Relaxed surfaces of PdLiGa (P3m1)

Miller indices refer to the conventional cell with roughly a = 4.3 Å, c = 10.5 Å. A slab's termination, or an adsorbate's site, needn't be the most stable one. Unless it was free, the lattice is the bulk crystal's, which may come from another functional.

A (0001) slab (4 Ga, 4 Li and 4 Pd atoms), relaxed in r2SCAN with the first 4 atoms held:
12
Lattice="4.274 0 0 -2.137 3.7014 0 0 0 23.9016" pbc="T T F"
Li 0 2.468 10.702
Pd 2.137 1.234 11.592
Ga 0 0 12.432
Pd 0 2.468 13.281
Li 0 0 7.05
Ga 0 2.468 8.04
Ga 2.137 1.234 8.992
Pd 0 0 9.811
Li 2.137 1.234 14.175
Pd 0 0 15.147
Ga 0 2.468 15.755
Li 2.137 1.234 16.858
